Relaxed point defects in YAl7N8 (Cm)

Each is one defect in a periodic cell, named by the atoms that it adds and removes. Nearby atoms may have rearranged, and its site needn't be the most stable one. Unless it was free, the lattice is the bulk crystal's, which may come from another functional.

O in place of one N atom (Al28N31OY4, charge -1), loosely relaxed in r2SCAN:
64
Lattice="-5.0444 6.3776 5.5567 5.0444 6.3776 -5.5567 -5.1376 6.3776 -5.5599" pbc="T T T"
O -1.346 13.666 -9.414
Al -0.047 11.136 -8.319
N -0.748 9.556 -7.632
Al -2.603 9.619 -7.464
Al -2.452 12.815 -7.432
Al -2.709 15.941 -7.399
N -0.506 12.7 -7.25
Y -0.122 9.623 -5.579
N -2.902 9.717 -5.569
N -2.968 6.377 -5.54
Al -0.143 6.384 -5.507
Y -5.179 6.584 -5.492
Al -4.908 9.545 -5.499
N 2.132 9.475 -5.473
N -2.904 12.805 -5.536
Al -5.138 15.968 -5.483
N -3.133 15.96 -5.497
Al -2.653 8.02 -4.585
N -0.717 7.865 -4.502
N -5.722 10.978 -4.534
Al -2.467 11.267 -4.546
Al -2.519 14.359 -4.549
N -5.736 14.466 -4.522
N -5.718 17.439 -4.52
Al 2.261 7.883 -4.448
N -0.614 11.343 -4.41
Al -0.025 4.846 -2.779
N 1.919 4.857 -2.753
Al -5.131 7.962 -2.779
Al -5.123 11.106 -2.791
Al -5.095 14.373 -2.782
N -3.179 4.738 -2.704
N -3.192 8.004 -2.692
Al -0.15 7.969 -2.726
N -3.196 11.147 -2.737
Al -0.014 11.226 -2.687
N -3.174 14.376 -2.726
N 1.712 7.981 -2.605
N -5.873 9.527 -2.082
N -0.793 6.375 -2.022
N -0.748 12.797 -1.959
N -5.663 12.743 -1.86
Al -2.45 3.174 -1.787
N -0.524 3.234 -1.845
Al -2.647 6.365 -1.827
Al -2.491 9.59 -1.813
N -0.592 9.609 -1.801
Al -7.584 12.763 -1.829
Al -2.637 12.762 -1.838
Y 0.045 6.358 -0.054
Y -5.094 9.586 -0.052
N -2.904 9.574 0.043
N -3.218 12.72 0.015
Al -5.041 6.391 0.14
N -3.056 6.354 0.092
Al -2.464 4.711 1.018
Al -2.473 7.989 1.005
Al -7.615 11.192 1.013
Al -2.47 11.18 0.99
N -5.681 7.88 1.088
N -5.744 11.293 1.052
N -3.135 4.816 2.842
Al -5.052 7.98 2.826
N -3.125 7.97 2.835

O in place of one N atom (Al28N31OY4, atomic moments summing to 0.6 μB), loosely relaxed in r2SCAN:
64
Lattice="-5.0444 6.3776 5.5567 5.0444 6.3776 -5.5567 -5.1376 6.3776 -5.5599" pbc="T T T"
Al -0.076 11.13 -8.32
N -0.78 9.562 -7.607
Al -2.641 9.578 -7.438
Al -2.682 15.941 -7.373
N -0.606 12.729 -7.321
Al -2.543 12.752 -7.348
Al -5.03 9.493 -5.596
Y -0.093 9.604 -5.577
N -2.945 6.373 -5.543
Al -0.088 6.388 -5.498
N 1.918 6.373 -5.496
Y -5.136 6.521 -5.538
N 2.123 9.512 -5.516
N -3.016 9.64 -5.523
N -2.969 12.77 -5.505
N -3.152 15.95 -5.484
Al -5.157 15.961 -5.476
Al -2.557 7.973 -4.586
N -0.671 7.856 -4.488
Al 2.389 7.955 -4.489
N -5.73 10.881 -4.511
Al -2.514 11.22 -4.526
Al -2.548 14.339 -4.534
N -5.75 14.472 -4.504
N -5.752 17.449 -4.502
N -0.649 11.321 -4.443
O -6.017 7.967 -4.202
Al -0.039 4.863 -2.772
Al -5.116 11.089 -2.758
Al -5.109 14.377 -2.766
N -3.208 4.761 -2.72
N 1.896 4.827 -2.731
N 1.843 7.942 -2.662
N -3.241 7.997 -2.75
Al -0.064 7.956 -2.728
N -3.195 11.136 -2.716
Al -0.016 11.201 -2.717
N -3.191 14.373 -2.714
Al -5.155 7.98 -2.632
N -0.771 6.399 -2.001
N -5.847 9.557 -1.967
N -0.746 12.754 -1.971
N -0.578 3.259 -1.884
Al -2.637 6.374 -1.851
N -5.645 12.742 -1.852
Al -2.489 3.192 -1.822
Al -2.489 9.572 -1.824
N -0.569 9.577 -1.814
Al -7.572 12.753 -1.836
Al -2.624 12.755 -1.835
Y -0.025 6.325 0.01
Y -5.086 9.58 0.044
N -2.893 9.563 0.032
Al -5.077 6.386 0.125
N -3.072 6.353 0.066
Al -2.477 4.703 1.014
Al -2.484 7.985 1.008
Al -7.61 11.187 1.008
Al -2.485 11.151 1.003
N -5.714 7.842 1.106
N -5.739 11.325 1.062
N -3.133 4.796 2.836
N -3.136 7.95 2.824
Al -5.066 7.959 2.857

O in place of one N atom (Al28N31OY4, charge -3), loosely relaxed in r2SCAN:
64
Lattice="-5.0444 6.3776 5.5567 5.0444 6.3776 -5.5567 -5.1376 6.3776 -5.5599" pbc="T T T"
O -1.489 13.372 -9.188
Al -0.024 11.119 -8.294
N -0.772 9.531 -7.617
Al -2.38 12.862 -7.562
Al -2.65 9.616 -7.427
Al -2.703 15.933 -7.431
N -0.43 12.633 -7.186
Y -5.063 12.685 -5.621
N -2.882 12.793 -5.565
Al -0.139 6.389 -5.498
Al -5.195 9.414 -5.473
Y -0.194 9.573 -5.542
N 2.011 9.608 -5.519
N -3.02 9.66 -5.545
N -3.109 15.939 -5.505
Al -5.107 15.952 -5.478
Y -5.216 6.583 -5.416
Al 2.496 7.969 -4.583
Al -2.509 11.228 -4.554
Al -2.508 14.333 -4.561
N -0.812 7.822 -4.481
Al -2.783 7.967 -4.495
N -5.778 10.973 -4.523
N -5.717 14.437 -4.533
N -5.705 17.387 -4.497
N -0.65 11.312 -4.385
Al -5.036 7.882 -2.867
Al -0.016 4.844 -2.805
Al -5.132 11.075 -2.796
Al -5.101 14.357 -2.782
N -3.155 4.745 -2.723
N 1.911 4.852 -2.739
Al -0.158 7.968 -2.744
N 1.695 8.05 -2.684
N -3.203 11.151 -2.721
Al -0.01 11.22 -2.668
N -3.178 14.377 -2.737
N -3.079 8.036 -2.528
N -5.865 9.465 -2.121
N -0.768 6.355 -2.015
N -0.729 12.782 -1.966
N -0.547 3.265 -1.906
N -5.672 12.731 -1.866
Al -2.459 3.186 -1.788
Al -2.629 6.369 -1.784
Al -2.455 9.612 -1.753
N -0.569 9.621 -1.771
Al -7.598 12.759 -1.819
Al -2.609 12.781 -1.823
Y -5.088 9.547 -0.089
N -8.016 12.718 -0.008
N -3.221 12.736 0.003
N -3.05 6.384 0.134
N -2.901 9.606 0.092
Al -5.036 6.358 0.172
Al -2.516 4.751 1.018
Al -2.461 8.009 1.02
Al -7.603 11.189 0.994
Al -2.457 11.217 1.027
N -5.727 11.269 1.02
N -5.673 7.867 1.094
N -3.139 4.823 2.841
N -3.133 7.971 2.843
Al -5.071 7.98 2.852

O in place of one N atom (Al28N31OY4, charge -2, atomic moments summing to 0.5 μB), loosely relaxed in r2SCAN:
64
Lattice="-5.0444 6.3776 5.5567 5.0444 6.3776 -5.5567 -5.1376 6.3776 -5.5599" pbc="T T T"
O -1.475 13.485 -9.242
Al -0.034 11.121 -8.303
N -0.763 9.537 -7.619
Al -2.389 12.851 -7.533
Al -2.63 9.612 -7.441
Al -2.712 15.934 -7.411
N -0.446 12.656 -7.21
Y -0.144 9.597 -5.562
N -2.98 9.671 -5.55
Y -5.061 12.709 -5.631
N -2.877 12.793 -5.562
Al -0.147 6.382 -5.509
Al -5.044 9.478 -5.491
N 2.097 9.512 -5.478
N -3.122 15.944 -5.497
Al -5.125 15.956 -5.477
Y -5.21 6.592 -5.422
Al -2.492 11.24 -4.552
Al -2.511 14.336 -4.554
N -0.761 7.845 -4.498
Al 2.306 7.904 -4.476
Al -2.716 7.984 -4.531
N -5.744 10.979 -4.534
N -5.726 14.442 -4.529
N -5.722 17.402 -4.5
N -0.635 11.316 -4.391
Al -5.072 7.916 -2.854
Al -0.022 4.846 -2.799
Al -5.13 11.083 -2.796
Al -5.103 14.357 -2.78
N -3.167 4.73 -2.71
N 1.914 4.851 -2.744
Al -0.183 7.97 -2.729
N -3.202 11.146 -2.727
Al -0.014 11.222 -2.67
N -3.177 14.37 -2.728
N -3.117 8.023 -2.602
N 1.671 8.018 -2.626
N -5.875 9.482 -2.114
N -0.793 6.358 -2.022
N -0.738 12.786 -1.952
N -0.536 3.256 -1.883
N -5.671 12.728 -1.863
Al -2.447 3.172 -1.789
Al -2.648 6.36 -1.799
Al -2.475 9.6 -1.776
N -0.587 9.619 -1.777
Al -7.595 12.758 -1.82
Al -2.622 12.765 -1.831
Y -5.101 9.555 -0.077
N -8.02 12.736 0.009
N -3.222 12.723 0.011
N -3.056 6.356 0.121
N -2.912 9.579 0.072
Al -5.042 6.369 0.165
Al -2.481 4.726 1.024
Al -2.469 7.988 1.016
Al -7.612 11.186 1.006
Al -2.472 11.181 1.012
N -5.738 11.279 1.029
N -5.676 7.868 1.101
N -3.138 4.816 2.845
N -3.129 7.966 2.843
Al -5.061 7.976 2.851

O in place of one N atom (Al70N79OY10, charge +1), relaxed in r2SCAN:
160
Lattice="10.2286 -3.1888 5.5615 -4.9978 -3.1888 11.115 0 -12.7551 0" pbc="T T T"
Al -0.014 -9.508 0.068
Al -0.012 -3.186 0.084
Al 5.1 -14.319 2.812
Al 5.104 -11.198 2.811
N 1.913 -11.14 2.822
Al 0.014 -7.996 2.824
N 1.932 -8.006 2.85
Al 5.1 -7.945 2.816
Al 5.106 -4.826 2.818
Al 0.013 -4.745 2.819
Al 0.019 -1.638 2.808
N 1.936 -1.631 2.846
Al 0.018 -11.116 2.878
N 1.936 -4.757 2.851
N 4.369 -12.755 3.541
N -0.72 -9.569 3.539
N -0.717 -3.182 3.548
N 4.376 -6.386 3.55
Al 2.502 -12.767 3.717
N -0.513 -12.747 3.72
Al 2.654 -9.566 3.749
Al 2.506 -6.379 3.727
Al 2.663 -3.195 3.749
N 4.577 -9.577 3.751
N -0.509 -6.377 3.753
N 4.591 -3.191 3.753
Y 5.13 -12.738 5.545
Y 10.199 -15.891 5.593
N 2.03 -12.756 5.618
N 7.34 -12.767 5.615
Y 0.034 -9.559 5.565
N 2.224 -9.572 5.597
N 7.119 -9.569 5.632
Y 10.22 -9.551 5.571
N 2.031 -6.379 5.628
Y 5.131 -6.383 5.558
N 7.324 -6.373 5.605
Y 0.052 -3.194 5.555
N 2.246 -3.188 5.602
Al 5.108 -3.188 5.648
N 7.155 -3.173 5.641
Al 0.031 -12.756 5.652
Al 5.111 -9.567 5.654
Al 0.029 -6.376 5.656
N 4.522 -14.47 6.639
Al 2.638 -14.366 6.58
Al -2.455 -14.342 6.575
Al 7.628 -14.325 6.599
N -0.582 -14.22 6.635
N -0.584 -11.296 6.64
Al -2.459 -11.184 6.582
Al 7.714 -11.169 6.592
Al 2.626 -11.145 6.584
N 4.5 -11.03 6.646
N 4.5 -8.108 6.645
Al -2.462 -7.954 6.586
Al 2.628 -7.993 6.583
Al 7.718 -7.95 6.588
N -0.589 -7.838 6.647
N 9.591 -7.825 6.65
N -0.585 -4.914 6.643
N 9.611 -4.891 6.624
Al -2.458 -4.804 6.58
Al 2.636 -4.768 6.583
Al 7.726 -4.809 6.585
N 4.513 -4.649 6.641
O 9.544 -14.148 6.695
N 9.59 -11.301 6.651
N -3.104 -14.388 8.402
Al 5.144 -14.382 8.383
N 7.084 -14.379 8.411
Al 0.06 -14.321 8.373
N 1.988 -14.323 8.405
Al 0.059 -11.2 8.377
N 1.983 -11.197 8.41
N -3.107 -11.144 8.41
Al 5.146 -11.126 8.38
N 7.074 -11.132 8.411
N -3.106 -8.01 8.41
Al 5.147 -8.009 8.38
N 7.073 -8.002 8.41
Al 0.06 -7.942 8.38
N 1.983 -7.948 8.408
N -3.104 -4.764 8.406
Al 0.061 -4.822 8.376
N 1.987 -4.815 8.406
Al 5.152 -4.754 8.376
N 7.079 -4.755 8.405
N 4.43 -15.945 9.11
N -0.671 -12.762 9.113
N 4.422 -9.569 9.116
N -0.664 -6.381 9.112
Al 7.788 -15.955 9.312
Al 2.556 -15.948 9.28
Al -2.538 -12.768 9.275
Al 2.711 -12.759 9.309
N 4.638 -12.759 9.316
Al 7.632 -12.747 9.296
Al -2.386 -9.574 9.31
N -0.461 -9.574 9.311
Al 2.551 -9.57 9.286
Al 7.792 -9.563 9.315
Al -2.534 -6.386 9.281
Al 2.704 -6.382 9.309
N 4.631 -6.378 9.315
Al 7.639 -6.381 9.288
Al -2.392 -3.201 9.303
N -0.464 -3.192 9.312
Y 5.181 -15.959 11.122
Y 0.112 -12.759 11.109
Y 5.178 -9.568 11.125
Y 0.088 -6.385 11.12
N -2.85 -15.95 11.156
Al 0.085 -15.951 11.203
N 2.082 -15.95 11.185
N 7.376 -15.95 11.159
N -3.056 -12.782 11.189
N 2.296 -12.764 11.163
Al 5.163 -12.763 11.219
N 7.171 -12.76 11.191
N -2.819 -9.577 11.162
Al 0.072 -9.576 11.21
N 2.075 -9.575 11.189
N 7.37 -9.569 11.164
N -3.014 -6.387 11.183
N 2.28 -6.384 11.161
Al 5.162 -6.386 11.216
N 7.165 -6.381 11.187
Al -2.397 -14.381 12.128
Al 2.684 -14.341 12.142
Al 2.683 -11.183 12.144
Al -2.418 -11.149 12.143
Al -2.412 -7.997 12.141
Al 2.677 -7.961 12.142
Al -2.422 -4.776 12.132
Al 2.677 -4.809 12.139
N -0.539 -14.486 12.19
N 4.557 -14.232 12.211
N 4.555 -11.301 12.209
N -0.548 -11.045 12.196
N -0.541 -8.115 12.202
N 4.549 -7.842 12.217
N 4.547 -4.927 12.216
N -0.549 -4.649 12.195
Al 5.209 -17.592 13.935
Al 5.203 -14.321 13.941
Al 5.2 -11.205 13.939
Al 5.205 -7.953 13.946
N 2.032 -17.517 13.969
N 2.031 -14.389 13.97
N 2.027 -11.139 13.967
N 2.034 -8.005 13.972
N 4.472 -12.767 14.679
N 4.49 -6.392 14.706
Al 2.599 -12.76 14.844
Al 2.604 -6.385 14.837
Al 2.746 -15.955 14.862
N 4.674 -15.971 14.893
Al 2.753 -9.574 14.867
N 4.678 -9.578 14.873
